Relaxed structures: PtGe2 on CdSe(10-10)

The contact is strained to fit the semiconductor's face, in one or more orientations, and the learned potential PET-MAD chose the terminations. DFT then relaxed each cell, with the semiconductor's middle held.

A periodic cell with two interfaces (Cd40Ge40Pt26Se42), relaxed in r2SCAN:
148
Lattice="0 7.0889 0 -13.0384 0 0 2.0805 -3.3826 38.1474" pbc="T T T"
Se -8.692 0.879 0.627
Se -4.346 0.879 0.627
Se 0 0.879 0.627
Cd -8.692 3.544 0.627
Cd -4.346 3.544 0.627
Cd 0 3.544 0.627
Cd -8.692 0 3.136
Cd -4.346 0 3.136
Cd 0 0 3.136
Se -8.692 4.424 3.136
Se -4.346 4.424 3.136
Se 0 4.424 3.136
Se -10.865 0.879 4.391
Se -6.519 0.879 4.391
Se -2.173 0.879 4.391
Cd -10.865 3.544 4.391
Cd -6.519 3.544 4.391
Cd -2.173 3.544 4.391
Cd -6.397 -0.067 6.862
Cd -10.996 -0.007 6.901
Cd -2.103 0.007 6.901
Se -11.007 4.42 6.894
Se -6.418 4.374 6.92
Se -2.158 4.422 6.915
Se -8.675 0.886 7.812
Cd -8.729 3.527 7.904
Se -4.272 0.821 8.183
Cd -4.259 3.475 8.247
Cd -0.07 3.521 8.295
Se -0.037 0.855 8.353
Cd -8.796 -0.128 10.21
Se -8.877 4.366 10.378
Cd -4.056 -0.108 10.692
Se -4.073 4.344 10.785
Cd -0.169 -0.006 10.94
Se -0.286 4.415 10.874
Se -6.503 0.758 11.417
Se -10.728 1.031 11.533
Cd -6.569 4.226 11.601
Cd -10.973 4.037 12.07
Se -2.374 1.266 12.249
Pt -3.607 3.527 13.329
Pt -6.612 -0.682 13.409
Pt -0.951 5.017 13.392
Pt -11.504 -0.51 13.475
Pt -6.449 2.181 13.523
Pt -9.037 0.84 13.655
Ge -1.953 -0.045 14.315
Ge 0.511 1.64 14.295
Ge -9.93 3.048 14.326
Ge -4.526 5.566 14.309
Ge -7.336 4.25 14.385
Ge -4.659 2.197 15.182
Ge -2.017 3.625 15.186
Ge 0.589 5.137 15.277
Ge -9.956 -0.608 15.384
Ge -7.342 0.854 15.408
Pt -3.68 0.063 16.137
Pt -6.291 -1.333 16.208
Pt -1.135 1.492 16.183
Pt -11.6 2.972 16.266
Pt -8.998 4.384 16.294
Ge -5.306 3.641 17.114
Ge -2.714 5.06 17.139
Ge -0.181 -0.582 17.221
Ge -10.64 0.875 17.251
Ge -8.016 2.312 17.275
Ge -7.948 -1.269 18.12
Ge -5.323 0.127 18.074
Ge -2.751 1.517 18.115
Ge -0.196 2.933 18.165
Ge -10.628 4.39 18.199
Pt -6.257 2.24 19.042
Pt -3.703 3.649 19.043
Pt -11.6 -0.599 19.137
Pt -8.935 0.817 19.099
Pt -1.16 5.045 19.12
Ge -4.67 -1.325 19.998
Ge -7.249 4.327 20
Ge -2.092 0.091 20.064
Ge 0.494 1.512 20.103
Ge -9.9 2.917 20.066
Ge -7.245 0.763 20.936
Ge -9.864 -0.651 20.954
Ge -4.662 2.187 20.962
Ge -2.142 3.634 21.02
Ge 0.465 5.07 21.025
Pt -6.302 -1.349 21.907
Pt -3.732 0.097 21.978
Pt -1.159 1.537 22.023
Pt -11.529 2.993 21.974
Pt -8.868 4.376 21.959
Ge -10.547 0.85 22.792
Ge -7.913 2.232 22.828
Ge -5.439 3.564 22.886
Ge -2.865 -2.029 22.977
Ge -0.182 -0.587 22.956
Ge -0.316 3.253 23.632
Ge -5.398 0.045 23.839
Ge -2.879 1.664 23.84
Ge -10.593 4.507 23.766
Ge -7.888 -1.303 23.905
Pt -11.446 -0.497 24.601
Pt -8.909 0.823 24.606
Pt -6.383 2.133 24.707
Pt -1.237 -1.925 24.799
Pt -3.894 3.665 24.791
Se -2.191 0.313 25.817
Cd -6.813 4.51 26.117
Se -10.933 1.303 26.417
Cd -10.955 4.085 26.381
Se -6.581 1.563 27.098
Se -4.367 4.571 27.22
Se -0.329 4.569 27.329
Cd -4.384 0.11 27.408
Cd -0.018 0.093 27.537
Cd -8.803 0.279 27.698
Se -8.847 -2.344 27.794
Cd -4.487 3.637 29.765
Cd -0.208 3.733 29.917
Se -4.35 0.991 29.96
Se -0.118 1.064 29.981
Se -8.802 1.08 30.223
Cd -8.786 3.718 30.215
Se -11.081 -2.51 31.248
Se -6.517 -2.504 31.247
Se -2.365 -2.541 31.203
Cd -6.531 0.163 31.239
Cd -11.021 0.138 31.272
Cd -2.245 0.111 31.273
Se -10.958 1.041 33.756
Se -6.612 1.041 33.756
Se -2.266 1.041 33.756
Cd -10.958 3.706 33.756
Cd -6.612 3.706 33.756
Cd -2.266 3.706 33.756
Se -8.785 -2.503 35.011
Se -4.439 -2.503 35.011
Se -0.093 -2.503 35.011
Cd -8.785 0.162 35.011
Cd -4.439 0.162 35.011
Cd -0.093 0.162 35.011
Se -8.785 1.041 37.52
Se -4.439 1.041 37.52
Se -0.093 1.041 37.52
Cd -8.785 3.706 37.52
Cd -4.439 3.706 37.52
Cd -0.093 3.706 37.52

A periodic cell with two interfaces (Cd41Ge40Pt27Se43), relaxed in r2SCAN:
151
Lattice="4.3461 7.0889 0 -8.6922 7.0889 0 -1.243 1.1037 38.6955" pbc="T T T"
Se 0 0.879 0.627
Cd 0 3.544 0.627
Se -4.346 7.968 0.627
Se 0 7.968 0.627
Cd -4.346 10.633 0.627
Cd 0 10.633 0.627
Se -4.346 4.424 3.136
Se 0 4.424 3.136
Cd -4.346 7.088 3.136
Cd 0 7.088 3.136
Se -4.346 11.513 3.136
Cd -4.346 14.177 3.136
Cd -2.173 3.544 4.391
Se -6.519 7.968 4.391
Se -2.173 7.968 4.391
Se 2.173 7.968 4.391
Cd -6.519 10.633 4.391
Cd -2.173 10.633 4.391
Se -2.243 4.402 6.916
Se 2.147 4.396 6.924
Cd -6.574 7.032 6.864
Cd 2.233 7.045 6.867
Cd -2.217 7.066 6.885
Se -2.142 11.456 6.929
Cd -0.068 3.53 8.147
Se 0.028 7.812 8.111
Se -4.422 7.979 8.057
Se 0.01 0.882 8.161
Cd -0.008 10.452 8.174
Cd -4.358 10.628 8.161
Cd 0.099 6.559 10.459
Cd -4.376 6.899 10.464
Se -4.1 12 10.475
Se -3.946 4.342 10.701
Se -0.043 3.972 10.794
Cd -8.519 7.759 10.824
Se -2.075 7.94 11.272
Cd -2.018 10.722 11.495
Cd -6.258 11.224 11.89
Se -5.463 8.563 12.309
Se 1.58 7.688 12.352
Pt -4.113 4.316 13.228
Pt -1.157 3.563 13.321
Pt -3.951 12.101 13.303
Pt -0.485 0.731 13.393
Pt -2.098 6.325 13.438
Pt -3.152 9.028 13.437
Ge 1.087 4.058 14.186
Ge -6.06 5.519 14.163
Ge 0.144 6.889 14.235
Ge -6.965 8.242 14.257
Ge -0.928 9.525 14.349
Ge -4.237 10.442 15.101
Ge -1.571 1.974 15.238
Ge -2.395 4.676 15.153
Ge -5.116 13.254 15.179
Ge -3.341 7.477 15.292
Pt -4.779 4.248 16.05
Pt 1.333 5.624 16.138
Pt -5.658 7.062 16.13
Pt -6.48 9.901 16.114
Pt 0.49 8.487 16.177
Ge -2.706 10.809 17.043
Ge -0.029 2.332 17.142
Ge -0.905 5.101 17.143
Ge -7.905 6.492 17.098
Ge -1.779 7.947 17.13
Ge -3.523 3.049 18.028
Ge -4.441 5.795 18.024
Ge 1.68 7.242 18.035
Ge -5.283 8.659 18.015
Ge -6.213 11.46 18.097
Pt -2.158 6.321 19.007
Pt -9.09 7.747 18.956
Pt -3.028 9.218 18.963
Pt -3.94 12.006 19.029
Pt -1.25 3.509 19.062
Ge 0.09 6.926 19.935
Ge -6.815 8.186 19.904
Ge -0.774 9.826 19.901
Ge -5.984 5.413 19.951
Ge 1.02 3.995 20.163
Ge -3.386 7.559 20.849
Ge -1.689 1.839 20.868
Ge -2.451 4.745 20.947
Ge -4.266 10.338 20.895
Ge -5.122 13.289 20.898
Pt 0.347 8.629 21.784
Pt 1.256 5.896 21.91
Pt -5.567 6.912 21.888
Pt -6.465 9.585 21.885
Pt -4.695 4.255 21.953
Ge -0.181 2.004 22.83
Ge -7.908 6.534 22.83
Ge -1.914 8.167 22.752
Ge -0.911 5.106 22.891
Ge -2.727 10.8 22.852
Ge -6.218 11.502 23.461
Ge -4.069 6.059 23.833
Ge -3.411 2.969 23.86
Ge -5.332 8.6 23.868
Ge 0.921 7.325 24.032
Pt -5.211 14.437 24.55
Pt -1.105 3.344 24.605
Pt -1.763 6.672 24.583
Pt -4.065 11.945 24.569
Pt -3.174 9.303 24.753
Pt -1.036 11.322 24.76
Se -7.408 10.546 25.323
Cd -0.888 8.756 26.262
Se -1.439 5.113 26.627
Cd -5.651 8.269 26.643
Se -5.379 13.005 26.759
Se -5.619 5.53 26.865
Cd -1.077 1.653 26.957
Cd 1.012 4.828 27.808
Se -3.344 9.091 27.812
Cd -3.449 11.722 28.081
Cd -3.493 4.607 28.17
Se 0.912 9.034 28.151
Se -7.547 9.186 28.324
Se 0.927 5.506 30.45
Cd -3.42 8.253 30.382
Se -3.42 5.59 30.603
Cd 0.893 8.134 30.645
Se -3.449 12.557 30.605
Cd -7.773 8.112 30.686
Se -1.272 1.999 31.826
Cd -5.583 4.638 31.805
Cd -1.215 4.666 31.772
Se -5.546 9.047 31.809
Se -1.294 9.072 31.792
Cd -5.662 11.698 31.797
Cd -1.243 1.103 34.304
Se -5.589 5.528 34.304
Se -1.243 5.528 34.304
Cd -5.589 8.192 34.304
Cd -1.243 8.192 34.304
Se -5.589 12.617 34.304
Cd -3.416 4.648 35.559
Cd 0.93 4.648 35.559
Se -7.762 9.072 35.559
Se -3.416 9.072 35.559
Se 0.93 9.072 35.559
Cd -3.416 11.737 35.559
Se -3.416 5.528 38.068
Se 0.93 5.528 38.068
Cd -7.762 8.192 38.068
Cd -3.416 8.192 38.068
Cd 0.93 8.192 38.068
Se -3.416 12.617 38.068
